Relaxed surfaces of CsLaF4 (Pnma)

Miller indices refer to the conventional cell with roughly a = 6.6 Å, b = 4.0 Å, c = 17.2 Å. A slab's termination, or an adsorbate's site, needn't be the most stable one. Unless it was free, the lattice is the bulk crystal's, which may come from another functional.

A (111) slab (16 Cs, 64 F and 16 La atoms), relaxed in r2SCAN:
96
Lattice="7.6927 0 0 1.9627 17.1827 0 0 0 29.6088" pbc="T T F"
F 0.621 3.689 8.62
F 3.728 9.147 8.739
Cs 1.695 6.463 8.787
F 8.035 9.2 8.828
F 7.21 15.584 8.768
F 7.154 0.861 8.874
F 3.604 2.008 9.131
Cs 2.528 14.891 9.108
F 3.665 11.941 9.37
F 6.631 6.755 9.465
F 8.712 12.495 9.686
La 5.074 0.276 9.943
La 5.785 8.816 9.863
La 1.235 2.052 10.015
Cs 4.952 4.452 9.989
La 2.046 10.487 10.058
Cs 6.02 13.155 10.252
F 4.52 17.128 10.383
F 4.1 7.24 10.699
F 2.139 3.996 10.929
F 7.173 10.402 10.988
F 6.865 2.591 11.257
F 4.17 9.888 11.413
F 8.926 17.035 11.363
F 6.536 15.732 11.568
F 1.655 8.574 11.773
F 3.903 14.713 11.938
F 4.512 1.236 12.145
F 6.292 8.189 12.138
Cs 7.644 5.63 12.32
F 1.759 11.249 12.315
F 1.444 1.39 12.427
Cs 8.774 14.213 12.645
La 3.853 7.964 13
La 4.811 16.595 12.956
F 4.8 5.842 13.061
F 6.905 12.02 13.308
La 6.744 1.237 13.364
La 7.748 9.861 13.351
Cs 2.891 3.632 13.691
Cs 4.04 12.176 13.759
F 2.11 6.596 13.94
F 2.478 16.483 13.854
F 7.611 3.253 14.121
F 5.374 9.601 14.165
F 7.038 16.676 14.303
F 2.212 9.261 14.506
F 4.597 15.01 14.741
F 5.058 2.173 14.868
F 7.443 7.921 15.103
F 2.618 0.506 15.306
F 4.281 7.582 15.444
F 2.044 13.929 15.488
F 7.545 10.586 15.669
F 7.178 0.7 15.755
Cs 5.615 5.006 15.85
Cs 6.764 13.551 15.918
La 2.911 15.945 16.244
F 2.751 5.163 16.3
La 1.908 7.321 16.258
F 4.855 11.341 16.548
La 5.802 9.219 16.608
La 4.844 0.588 16.653
Cs 0.881 2.969 16.964
F 8.212 15.793 17.181
F 7.896 5.934 17.294
Cs 2.011 11.553 17.288
F 3.363 8.994 17.471
F 5.143 15.946 17.464
F 5.752 2.469 17.671
F 8 8.608 17.836
F 3.12 1.451 18.041
F 0.729 0.147 18.246
F 5.486 7.295 18.196
F 2.79 14.592 18.352
F 2.482 6.781 18.621
F 7.516 13.187 18.68
F 5.556 9.943 18.91
F 5.135 0.055 19.226
Cs 3.636 4.028 19.357
La 7.61 6.696 19.55
Cs 4.703 12.731 19.62
La 8.421 15.13 19.594
La 3.87 8.367 19.746
La 4.582 16.907 19.666
F 0.944 4.688 19.923
F 3.024 10.428 20.144
F 5.99 5.242 20.239
Cs 7.127 2.292 20.5
F 6.051 15.175 20.478
F 2.501 16.322 20.735
F 2.446 1.599 20.841
F 1.62 7.982 20.781
Cs 7.96 10.72 20.821
F 5.928 8.036 20.869
F 9.034 13.494 20.989

A (001) slab (4 Cs, 16 F and 4 La atoms), relaxed in r2SCAN:
24
Lattice="3.8857 0 0 0 6.6392 0 0 0 31.4872" pbc="T T F"
Cs 2.914 5.183 8.275
F 0.971 0.528 8.601
F 2.914 2.569 9.439
La 0.971 1.684 10.589
F 2.914 0.039 10.665
F 0.971 4.221 10.865
F 2.914 2.476 12.137
La 2.914 4.975 12.45
F 0.971 6.611 12.415
F 0.971 4.09 13.596
F 2.914 5.943 14.563
Cs 0.971 1.516 14.868
Cs 0.971 4.835 16.619
F 2.914 2.623 16.924
F 0.971 0.77 17.891
La 2.914 1.655 19.037
F 0.971 3.291 19.072
F 2.914 5.795 19.35
F 0.971 0.901 20.622
F 2.914 3.358 20.822
La 0.971 5.004 20.898
F 2.914 5.889 22.049
F 0.971 3.847 22.886
Cs 2.914 1.864 23.212

A (102) slab (8 Cs, 32 F and 8 La atoms), relaxed in r2SCAN:
48
Lattice="3.8857 0 0 0 21.455 0 0 0 26.2261" pbc="T T F"
Cs 0.978 15.437 8.518
F 0.978 19.734 8.472
Cs 2.921 4.951 8.644
F 2.921 8.172 8.569
F 2.921 17.5 9.206
F 0.978 2.991 9.264
F 2.921 10.577 9.618
F 0.978 12.739 9.793
La 2.921 19.76 9.8
La 0.978 8.925 9.888
F 2.921 0.737 9.96
F 0.978 6.629 10.217
F 2.921 14.667 10.548
F 0.978 20.681 11.023
La 0.978 1.8 11.203
F 2.921 3.232 11.225
La 2.921 12.408 11.205
F 2.921 8.5 11.328
F 0.978 10.699 11.662
F 2.921 18.649 11.822
Cs 0.978 16.322 12.098
Cs 2.921 5.758 12.394
F 0.978 13.45 12.485
F 2.921 1.022 12.782
F 0.978 3.083 13.391
F 2.921 12.111 13.685
Cs 0.978 19.802 13.781
Cs 2.921 9.238 14.074
F 0.978 6.91 14.35
F 2.921 14.862 14.508
F 0.978 17.061 14.844
F 0.978 0.873 14.949
La 2.921 2.305 14.973
La 0.978 13.152 14.966
F 2.921 4.879 15.15
F 0.978 10.894 15.622
F 2.921 18.931 15.956
F 0.978 3.368 16.214
La 2.921 16.635 16.285
La 0.978 5.801 16.374
F 2.921 12.822 16.376
F 0.978 14.983 16.553
F 2.921 1.113 16.911
F 0.978 8.062 16.964
Cs 0.978 20.61 17.533
F 0.978 17.388 17.604
F 2.921 5.828 17.701
Cs 2.921 10.124 17.653

A (015) slab (20 Cs, 80 F and 20 La atoms), relaxed in r2SCAN:
120
Lattice="6.6392 0 0 0 25.7188 0 0 0 29.8601" pbc="T T F"
F 1.033 6.572 8.146
F 2.287 19.432 8.146
Cs 5.295 5.053 8.794
F 6.63 9.245 8.806
Cs 4.663 17.913 8.794
F 3.329 22.104 8.806
F 4.36 12.272 9.436
F 5.599 25.132 9.436
La 1.66 7.674 9.939
F 2.591 9.924 9.905
La 1.66 20.533 9.939
F 0.729 22.783 9.905
F 4.185 7.717 10.091
La 4.978 10.162 10.113
F 5.774 20.577 10.091
La 4.98 23.021 10.113
Cs 1.613 0.286 10.201
Cs 1.707 13.146 10.201
F 2.629 5.383 10.255
F 0.691 18.242 10.255
F 0.586 3.244 10.652
F 2.733 16.104 10.652
F 0.025 6.09 11.051
F 3.295 18.949 11.051
F 6.588 8.668 11.355
F 3.371 21.527 11.355
F 6.147 11.644 11.486
F 3.812 24.504 11.486
Cs 5.078 1.605 11.698
Cs 4.881 14.465 11.698
La 1.66 4.542 12.247
F 4.147 9.464 12.232
La 1.66 17.401 12.247
F 5.812 22.324 12.232
F 2.435 7.061 12.338
F 0.884 19.92 12.338
La 4.953 7.173 12.522
La 5.006 20.032 12.522
F 2.493 2.302 12.616
F 4.167 4.723 12.616
F 0.827 15.161 12.616
F 5.792 17.582 12.616
Cs 1.548 10.3 13.075
Cs 1.771 23.159 13.075
F 0.629 0.272 13.179
F 2.691 13.131 13.179
F 0.012 3.086 13.615
F 3.307 15.946 13.615
F 6.601 5.683 13.678
F 3.358 18.543 13.678
F 5.976 8.541 14.096
F 3.983 21.401 14.096
Cs 4.864 11.479 14.34
Cs 5.095 24.338 14.34
F 4.134 6.465 14.681
F 5.825 19.325 14.681
La 1.657 1.627 14.815
F 2.457 4.042 14.768
La 1.663 14.486 14.815
F 0.863 16.901 14.768
La 4.982 4.244 15.045
La 4.977 17.103 15.045
F 4.182 1.829 15.092
F 5.777 14.688 15.092
F 0.815 12.264 15.179
F 2.505 25.124 15.179
Cs 1.544 7.251 15.521
Cs 1.775 20.111 15.521
F 2.656 10.189 15.764
F 0.664 23.048 15.764
F 0.039 0.187 16.182
F 6.627 2.784 16.245
F 3.281 13.047 16.182
F 3.332 15.644 16.245
F 6.011 5.599 16.681
F 3.948 18.458 16.681
Cs 4.868 8.43 16.785
Cs 5.091 21.29 16.785
F 2.472 1.148 17.244
F 4.146 3.569 17.244
F 0.847 14.007 17.244
F 5.812 16.428 17.244
La 1.633 11.557 17.339
La 1.687 24.416 17.339
F 5.755 11.669 17.522
F 4.204 24.528 17.522
La 4.979 1.329 17.613
F 0.827 9.265 17.628
La 4.98 14.188 17.613
F 2.492 22.125 17.628
Cs 1.561 4.265 18.162
Cs 1.759 17.125 18.162
F 2.827 7.086 18.374
F 0.493 19.945 18.374
F 3.268 10.062 18.505
F 0.052 22.922 18.505
F 3.344 12.64 18.809
F 6.615 25.5 18.809
F 6.053 2.626 19.208
F 3.906 15.486 19.208
F 4.01 0.487 19.606
F 5.949 13.347 19.606
Cs 5.026 5.584 19.659
La 1.659 8.568 19.747
Cs 4.932 18.444 19.659
La 1.661 21.428 19.747
F 0.866 11.013 19.769
F 2.454 23.872 19.769
La 4.98 11.056 19.921
La 4.979 23.916 19.921
F 5.91 8.806 19.955
F 4.049 21.666 19.955
F 1.04 6.457 20.424
F 2.279 19.317 20.424
Cs 1.344 0.817 21.066
F 3.31 9.485 21.054
Cs 1.976 13.677 21.066
F 0.01 22.345 21.054
F 4.353 12.157 21.714
F 5.606 25.017 21.714

A (111) slab (16 Cs, 64 F and 16 La atoms), relaxed in r2SCAN:
96
Lattice="7.6927 0 0 1.9627 17.1827 0 0 0 29.4636" pbc="T T F"
F 4.311 15.051 8.479
F 1.723 8.35 8.669
F 7.394 16.458 8.731
Cs 7.473 5.973 8.754
F 6.081 8.547 8.755
Cs 8.934 14.081 8.753
F 1.26 1.168 9.054
F 4.37 1.572 9.079
F 1.951 11.05 9.281
F 4.639 6.058 9.388
F 6.981 11.889 9.575
La 4.974 16.811 9.675
La 3.816 8.126 9.795
La 6.582 1.029 10.01
La 7.838 9.816 9.982
F 7.294 3.27 10.133
Cs 2.705 3.626 10.155
Cs 4.228 12.448 10.218
F 2.394 16.355 10.463
F 2.127 6.548 10.661
F 5.236 9.729 10.902
F 6.956 16.705 11.24
F 2.215 9.185 11.353
F 4.688 15.136 11.398
F 5.022 2.191 11.583
F 7.396 7.907 11.678
F 2.14 13.961 11.906
F 2.528 0.62 11.975
F 4.334 7.525 12.067
Cs 5.639 4.947 12.226
F 7.524 10.581 12.215
F 7.197 0.762 12.371
Cs 6.97 13.628 12.362
La 2.929 15.946 12.847
La 1.886 7.297 12.946
F 2.781 5.146 12.998
F 5.01 11.391 13.212
La 5.805 9.217 13.268
La 4.753 0.645 13.374
Cs 0.822 2.963 13.661
Cs 2.107 11.529 13.685
F 8.245 15.862 13.721
F 7.82 5.933 13.872
F 3.427 8.946 14.086
F 5.074 16.04 14.205
F 5.672 2.591 14.292
F 7.942 8.597 14.42
F 2.718 14.346 14.668
F 3.012 1.527 14.795
F 5.481 7.277 15.043
F 7.751 13.282 15.172
F 2.619 17.016 15.259
F 2.303 6.927 15.378
F 5.603 9.941 15.592
F 5.178 0.012 15.742
Cs 3.623 4.345 15.778
Cs 4.908 12.91 15.803
La 8.669 15.229 16.089
La 7.617 6.656 16.196
F 0.72 4.483 16.252
La 3.844 8.577 16.517
F 2.949 10.727 16.465
La 4.764 17.111 16.616
Cs 6.453 2.245 17.101
F 6.226 15.111 17.093
F 5.898 5.292 17.248
Cs 7.784 10.926 17.237
F 1.396 8.349 17.397
F 3.202 15.254 17.488
F 3.59 1.912 17.557
F 6.026 7.966 17.785
F 8.401 13.683 17.881
F 1.042 0.738 18.065
F 3.515 6.689 18.11
F 8.43 16.351 18.224
F 8.187 6.144 18.561
F 3.603 9.326 18.802
F 5.299 16.702 19
Cs 1.503 3.426 19.245
Cs 3.025 12.248 19.309
F 6.129 12.604 19.33
La 5.585 6.057 19.482
La 6.841 14.844 19.454
La 1.914 7.748 19.669
La 2.719 16.246 19.789
F 6.442 3.985 19.889
F 8.784 9.816 20.075
F 3.779 4.824 20.183
F 9.053 14.302 20.384
F 4.47 14.706 20.41
Cs 4.489 1.793 20.711
F 7.341 7.327 20.709
Cs 5.949 9.901 20.709
F 7.991 16.598 20.733
F 4.007 7.523 20.795
F 1.419 0.822 20.984

A (112) slab (16 Cs, 64 F and 16 La atoms), relaxed in r2SCAN with the first 34 atoms held:
96
Lattice="7.6927 0 0 -3.7674 18.1379 0 0 0 28.8642" pbc="T T F"
F 1.437 1.756 12.402
F -0.377 10.81 12.44
La -0.849 17.906 12.543
Cs -1.713 13.384 12.623
F 4.181 10.419 12.732
F 1.707 8.959 13.016
Cs -0.091 5.994 13.126
La 6.737 1.472 13.205
F -1.428 8.568 13.308
F -3.242 17.622 13.346
F 4.714 6.08 13.764
F 1.316 17.705 13.828
Cs 2.774 3.752 14.038
La 3.872 8.222 14.087
F 1.791 11.453 14.061
F -1.074 16.041 14.082
F -0.114 3.251 14.443
F 4.039 14.887 14.422
F 5 2.097 14.782
F 2.135 6.685 14.803
La 0.053 9.915 14.778
Cs 1.152 14.386 14.826
F 2.609 0.433 15.037
F -0.788 12.058 15.1
F 7.167 0.516 15.518
F 5.353 9.57 15.556
Cs 4.017 12.144 15.738
La -2.812 16.666 15.659
F 2.218 9.179 15.848
F -0.256 7.719 16.132
Cs 5.639 4.753 16.242
La 4.775 0.232 16.321
F 4.302 7.328 16.424
F 2.488 16.382 16.462
F 2.842 10.981 6.672
Cs 0.262 11.497 7.616
F -2.145 13.258 7.628
F 0.926 17.845 7.954
La 4.215 11.56 8.32
F -1.978 9.767 8.494
Cs -1.201 16.117 8.594
F 6.911 2.223 8.795
F 0.902 4.621 8.817
F 3.534 2.984 9.299
F 2.423 12.388 9.541
La 4.994 1.149 9.607
Cs 1.719 7.221 9.581
F 3.492 9.962 10.039
F 2.49 0.696 10.121
La 1.158 2.826 10.101
F 0.495 9.98 10.138
F -2.183 11.811 10.312
Cs 4.869 5.171 10.645
F -0.934 7.42 10.559
F 6.942 0.591 10.944
F 0.765 17.261 10.866
La -1.858 9.46 10.986
F -1.765 16.119 11.343
F 2.009 4.6 11.385
F 6.921 3.299 11.556
Cs 3.046 15.736 11.59
F 4.106 7.885 11.689
La 1.964 11.068 11.673
F 4.508 1.677 11.991
F 1.45 13.251 11.997
F 2.476 4.887 16.867
F -0.583 16.461 16.873
La 1.961 7.07 17.192
F -0.181 10.253 17.175
Cs 0.879 2.402 17.274
F -2.996 14.839 17.308
F 5.69 2.018 17.521
F 1.917 13.538 17.48
La 5.783 8.678 17.878
F -3.017 17.547 17.92
F 3.16 0.877 17.999
Cs -0.944 12.967 18.219
F 4.86 10.718 18.305
F 6.109 6.327 18.552
F 3.431 8.158 18.726
F 1.435 17.442 18.743
F 0.434 8.176 18.825
La 2.767 15.312 18.763
F 1.502 5.75 19.323
Cs 2.206 10.917 19.283
La -1.069 16.989 19.257
F 0.391 15.154 19.565
F 3.023 13.517 20.047
F -2.985 15.915 20.069
Cs 5.127 2.021 20.27
F 5.903 8.371 20.37
La -0.29 6.578 20.544
F 3 0.293 20.91
F 6.07 4.88 21.236
Cs 3.664 6.641 21.248
F 1.084 7.157 22.192

A (013) slab (16 Cs, 64 F and 16 La atoms), relaxed in r2SCAN:
96
Lattice="6.6392 0 0 0 20.4911 0 0 0 28.5673" pbc="T T F"
F 4.254 7.605 8.258
F 5.705 17.85 8.258
F 6.556 4.397 8.369
F 3.403 14.643 8.369
F 1.048 1.545 8.453
F 2.272 11.79 8.453
Cs 1.652 8.764 8.772
Cs 1.668 19.01 8.772
F 2.553 5.371 9.223
F 0.767 15.616 9.223
La 4.935 5.727 9.382
La 5.024 15.973 9.382
Cs 5.115 0.305 9.615
Cs 4.844 10.551 9.615
La 1.597 3.237 9.827
La 1.723 13.482 9.827
F 4.136 3.35 10.036
F 5.823 13.596 10.036
F 6.136 7.509 10.301
F 3.823 17.754 10.301
F 2.569 1.096 10.714
F 0.751 11.341 10.714
F 6.576 4.618 10.966
F 3.382 14.864 10.966
F 6.635 2.048 11.345
F 3.324 12.293 11.345
F 4.13 5.639 11.611
F 2.688 9.475 11.595
F 5.829 15.884 11.611
F 0.632 19.721 11.595
Cs 1.524 6.638 12.242
Cs 1.796 16.884 12.242
F 2.408 3.297 12.3
F 0.911 13.543 12.3
La 4.943 3.507 12.49
La 5.016 13.753 12.49
La 1.658 0.903 12.901
La 1.661 11.148 12.901
Cs 4.846 8.158 13.089
Cs 5.113 18.403 13.089
F 4.17 1.172 13.162
F 5.789 11.418 13.162
F 5.966 5.228 13.677
F 3.993 15.474 13.677
F 0.803 9.09 13.803
F 2.517 19.336 13.803
F 6.597 2.371 13.989
F 3.362 12.616 13.989
F 3.278 10.085 14.578
F 0.042 20.331 14.578
F 4.123 3.366 14.764
F 5.836 13.611 14.764
F 2.646 7.228 14.89
F 0.674 17.474 14.89
F 2.47 1.038 15.405
F 0.85 11.284 15.405
Cs 1.526 4.298 15.478
Cs 1.794 14.544 15.478
La 4.981 1.308 15.666
La 4.978 11.553 15.666
La 1.624 8.949 16.078
La 1.696 19.194 16.078
Cs 4.844 5.818 16.326
F 5.728 9.159 16.267
Cs 5.115 16.063 16.326
F 4.231 19.404 16.267
F 6.007 2.981 16.972
F 0.81 6.817 16.956
F 3.952 13.226 16.972
F 2.509 17.063 16.956
F 0.004 0.163 17.223
F 3.316 10.408 17.223
F 3.257 7.838 17.601
F 0.063 18.084 17.601
F 4.07 1.115 17.853
F 5.889 11.36 17.853
F 2.816 4.947 18.267
F 0.503 15.193 18.267
F 0.816 9.106 18.531
F 2.504 19.351 18.531
La 4.917 9.219 18.74
La 5.042 19.465 18.74
Cs 1.524 1.905 18.952
Cs 1.796 12.151 18.952
La 1.615 6.729 19.185
La 1.705 16.974 19.185
F 5.872 7.085 19.344
F 4.087 17.331 19.344
Cs 4.971 3.692 19.795
Cs 4.988 13.937 19.795
F 5.591 0.666 20.115
F 4.368 10.911 20.115
F 3.236 8.059 20.199
F 0.084 18.304 20.199
F 0.935 4.851 20.309
F 2.385 15.097 20.309

A (313) slab (24 Cs, 96 F and 24 La atoms), relaxed in r2SCAN:
144
Lattice="13.4151 0 0 -3.2858 17.8124 0 0 0 28.5223" pbc="T T F"
F -1.983 13.114 7.739
Cs 8.79 14.456 8.089
F 6.381 16.435 8.683
F 0.708 10.736 8.917
F 9.367 11.55 8.885
F 4.724 1.083 9.18
F 9.105 2.221 9.183
La 6.731 2.401 9.39
La -1.589 11.637 9.378
Cs 0.08 5.346 9.549
Cs 0.245 16.162 9.531
F 4.677 3.647 9.58
Cs 5.141 14.004 9.822
F 8.828 16.889 9.761
F 7.493 0.303 9.972
F -0.399 8.207 10.104
F 2.233 7.117 10.152
F -0.591 13.484 10.183
La 10.178 0.184 10.279
F 7.325 4.333 10.372
F 10.571 9.728 10.363
F 6.15 11.112 10.55
La 1.653 9.316 10.56
F 11.914 1.903 10.682
F 7.962 13.368 10.71
Cs 5.165 6.496 10.81
F 4.031 9.251 10.804
F 2.902 15.69 10.78
F 1.605 0.537 10.87
La 8.452 11.075 11.03
La 3.433 2.09 11.083
F 1.298 3.2 11.197
F 10.506 12.318 11.268
Cs 10.032 4.402 11.364
F -0.367 10.634 11.389
F 5.99 1.931 11.529
Cs 10.328 15.304 11.54
F 5.602 16.374 11.552
F 1.031 17.751 11.834
F 9.642 7.471 11.886
Cs 1.669 13.356 11.884
F 7.141 9.038 11.993
F -1.119 6.31 12.063
La 11.727 8.612 12.171
La 3.482 17.41 12.221
F 8.834 1.174 12.272
F 3.928 3.934 12.381
F 2.507 10.611 12.411
F 4.567 12.654 12.482
F -0.377 15.359 12.505
F 8.106 17.664 12.488
La -0.025 1.466 12.585
F 0.869 8.487 12.643
La 5.096 10.396 12.71
Cs 1.703 5.757 12.942
F 9.675 10.005 12.967
F 7.215 11.597 13.045
F 2.548 1.411 13.235
Cs 6.906 14.531 13.231
F 11.268 2.525 13.271
Cs 6.621 3.969 13.451
F 2.192 15.882 13.565
F -2.403 17.159 13.607
F 6.198 6.855 13.693
F 3.763 8.47 13.815
Cs -1.534 12.704 13.754
F 8.895 5.711 13.93
La 8.371 7.991 13.854
F 0.479 3.213 14.027
La 0.056 16.991 14.055
F 5.421 0.72 14.225
F -0.775 9.909 14.158
F 4.709 17.092 14.298
F 10.904 7.904 14.364
La 10.073 0.821 14.467
F 9.65 14.6 14.495
F 1.235 12.102 14.592
F 6.366 9.343 14.707
La 1.758 9.821 14.668
Cs 11.663 5.108 14.768
F 3.932 10.957 14.829
F 12.533 0.653 14.915
F 7.938 1.93 14.958
Cs 3.508 13.843 15.071
Cs 3.223 3.281 15.291
F -1.139 15.287 15.251
F 7.581 16.401 15.288
F 2.915 6.216 15.477
F 0.455 7.808 15.555
Cs 8.426 12.055 15.581
La 5.033 7.416 15.812
F 9.26 9.325 15.879
La 10.155 16.346 15.937
F 2.023 0.148 16.034
F 10.506 2.453 16.017
F 5.562 5.158 16.04
F 7.622 7.202 16.111
F 6.201 13.878 16.141
F 1.296 16.639 16.25
La 6.647 0.402 16.301
La -1.597 9.2 16.351
F 2.988 8.775 16.529
F 11.248 11.503 16.459
Cs 8.461 4.457 16.639
F 0.487 10.342 16.636
F 9.098 0.062 16.689
F 4.527 1.439 16.971
Cs -0.199 2.509 16.982
F 4.14 15.881 16.993
F 10.496 7.178 17.133
Cs 0.097 13.411 17.159
F -0.377 5.494 17.254
F 8.831 14.612 17.326
La 6.697 15.722 17.439
La 1.677 6.737 17.493
F 7.227 2.122 17.742
F 6.098 8.561 17.718
Cs 4.964 11.316 17.712
F 8.525 17.276 17.652
F 2.168 4.445 17.813
F -1.785 15.91 17.841
F 3.979 6.7 17.973
La 8.476 8.496 17.962
F -0.441 8.084 18.16
F 2.805 13.479 18.15
La -0.048 17.628 18.244
F 10.721 4.328 18.339
F 10.529 9.605 18.418
F 7.896 10.695 18.37
F 2.637 17.509 18.55
Cs 4.988 3.809 18.7
F 1.301 0.923 18.761
F 5.452 14.166 18.942
Cs 9.885 1.651 18.991
Cs 10.05 12.467 18.974
La 11.718 6.175 19.144
La 3.399 15.411 19.132
F 1.025 15.591 19.34
F 5.405 16.729 19.342
F 0.762 6.262 19.637
F 9.422 7.077 19.605
F 3.748 1.377 19.84
Cs 1.339 3.357 20.434
F 12.112 4.699 20.783

A (215) slab (24 Cs, 96 F and 24 La atoms), relaxed in r2SCAN:
144
Lattice="10.2212 0 0 4.5504 21.0537 0 0 0 28.5048" pbc="T T F"
F 9.312 14.501 7.75
F 4.611 2.677 7.803
F 12.211 13.4 8.013
F 10.576 1.683 8.244
F 10.718 10.275 8.257
Cs 6.683 15.533 8.343
La 10.202 12.565 8.54
La 2.702 1.878 8.596
Cs 9.681 4.972 8.625
F 7.716 12.327 8.825
F 11.732 7.325 8.92
F 6.431 20.608 8.919
F 2.276 4.055 9.023
Cs 11.311 16.626 9.099
F 8.559 17.383 9.202
Cs 4.298 6.347 9.538
F 4.142 0.574 9.941
F 5.942 17.963 9.966
F 7.678 0.236 10.152
F 8.362 8.762 10.189
F 5.352 9.275 10.16
La 9.982 0.408 10.307
Cs 6.374 2.906 10.34
F 7.277 5.9 10.285
La 10.872 8.866 10.293
F 10.383 19.082 10.304
La 7.951 19.297 10.344
F 10.691 13.84 10.384
La 7.167 10.802 10.545
F 9.623 11.114 10.452
Cs 3.411 13.703 10.551
F 1.706 1.777 10.727
F 9.288 2.608 10.711
F 2.418 10.379 10.842
F 13.648 19.117 10.848
F 9.896 6.702 10.969
F 5.626 15.567 11.367
F 5.115 11.588 11.457
Cs 8.537 15.219 11.728
F 5.955 20.08 11.697
Cs 1.377 4.574 11.819
F 13.099 16.448 11.804
F 2.282 7.831 11.893
La 4.963 17.705 12.137
F 4.27 4.534 12.187
La 7.864 7.143 12.15
F 5.326 7.243 12.2
F 7.761 12.318 12.176
F 7.527 17.789 12.238
La 11.591 19.929 12.16
La 4.174 9.456 12.328
F 9.028 19.935 12.416
F 9.107 0.215 12.514
F 6.857 9.397 12.451
F 9.875 8.86 12.616
F 6.411 1.049 12.715
Cs 3.529 1.591 12.832
Cs 10.644 12.208 12.86
F 10.556 17.571 12.87
F 6.94 5.096 12.987
F 12.876 14.079 13.411
Cs 8.611 2.919 13.619
F 12.368 9.997 13.596
F 13.207 18.529 13.571
Cs 5.558 13.612 13.706
F 9.49 6.341 13.881
F 10.161 14.91 14.027
La 4.906 5.683 14.116
La 12.228 16.211 14.094
F 4.564 16.277 14.143
F 2.35 5.721 14.245
F 4.86 10.69 14.167
F 1.287 2.926 14.338
F 3.796 7.895 14.26
La 11.462 7.933 14.389
F 6.133 18.392 14.362
La 8.69 18.459 14.41
F 10.757 19.76 14.478
F 6.878 7.275 14.624
Cs 0.589 0.004 14.799
F 4 3.619 14.909
Cs 7.756 10.697 14.886
F 7.711 16.14 14.934
F 8.042 20.59 15.093
F 9.428 8.52 15.517
Cs 5.723 1.408 15.645
F 10.362 17.099 15.635
Cs 2.617 12.025 15.673
F 9.956 12.567 15.79
F 6.492 4.756 15.889
F 7.26 13.401 15.99
F 9.511 4.219 16.054
F 11.89 14.735 16.089
La 1.973 4.16 16.177
F 8.606 1.298 16.329
F 11.041 6.373 16.304
F 12.098 9.082 16.318
La 9.327 14.74 16.345
F 13.391 16.88 16.267
La 8.504 6.473 16.355
La 5.734 16.965 16.367
F 3.864 5.784 16.612
Cs 4.769 9.042 16.686
F 7.819 18.221 16.7
F 4.742 14.589 16.808
Cs 12.381 19.451 16.777
F 1.032 2.028 17.048
F 5.071 19.103 17.138
F 6.472 6.914 17.535
F 3.729 3.237 17.662
F 7.27 15.552 17.657
F 7.079 11.008 17.794
F 4.441 11.839 17.778
La 9.201 2.814 17.96
Cs 7.286 20.967 17.954
F 6.744 2.502 18.053
F 10.227 20.829 18.12
La 5.496 4.75 18.211
F 9.091 7.716 18.22
Cs 9.994 10.71 18.165
La 6.386 13.208 18.197
La 12.967 15.372 18.161
F 10.536 15.587 18.201
F 11.015 4.341 18.345
F 8.006 4.854 18.316
F 8.689 13.38 18.353
F 4.755 16.707 18.538
F 12.225 13.042 18.563
Cs 1.849 7.269 18.966
F 12.359 17.286 19.303
Cs 9.608 18.044 19.406
F 3.87 9.561 19.482
F 4.636 6.291 19.585
F 4.266 14.062 19.586
F 8.652 1.289 19.68
Cs 6.687 8.644 19.88
La 3.444 11.738 19.909
La 6.165 1.051 19.965
F 5.649 3.341 20.248
Cs 14.235 19.137 20.162
F 5.792 11.933 20.261
F 4.156 0.216 20.492
F 11.757 10.939 20.702
F 11.606 20.169 20.755

A (100) slab (8 Cs, 32 F and 8 La atoms), relaxed in r2SCAN:
48
Lattice="3.8857 0 0 0 16.8523 0 0 0 29.7395" pbc="T T F"
F 0.971 16.225 8.563
F 0.971 10.458 8.937
F 0.971 2.911 8.962
F 0.971 7.869 9.345
Cs 0.971 13.521 9.485
Cs 2.914 5.075 9.699
La 2.914 9.357 9.968
La 0.971 0.955 10.101
F 2.914 2.16 10.803
F 2.914 11.556 10.768
F 2.914 16.348 10.805
F 2.914 7.574 11.613
F 0.971 9.405 11.6
F 0.971 5.431 12.126
F 0.971 14.787 12.245
F 0.971 0.657 12.564
Cs 0.971 11.849 13.038
La 0.971 7.495 13.219
La 2.914 15.918 13.243
Cs 2.914 3.439 13.32
F 2.914 9.037 14.014
F 2.914 6.318 14.104
F 2.914 13.806 14.187
F 0.971 15.934 14.845
F 2.914 0.918 14.895
F 0.971 3.047 15.553
F 0.971 10.535 15.635
F 0.971 7.815 15.725
Cs 0.971 13.413 16.419
La 0.971 0.934 16.497
La 2.914 9.358 16.52
Cs 2.914 5.003 16.702
F 2.914 16.195 17.175
F 2.914 2.065 17.495
F 2.914 11.421 17.613
F 2.914 7.447 18.139
F 0.971 9.279 18.127
F 0.971 0.504 18.935
F 0.971 14.693 18.936
F 0.971 5.296 18.971
La 2.914 15.898 19.639
La 0.971 7.496 19.771
Cs 0.971 11.778 20.04
Cs 2.914 3.332 20.254
F 2.914 8.984 20.394
F 2.914 6.394 20.803
F 2.914 13.941 20.778
F 2.914 0.627 21.177
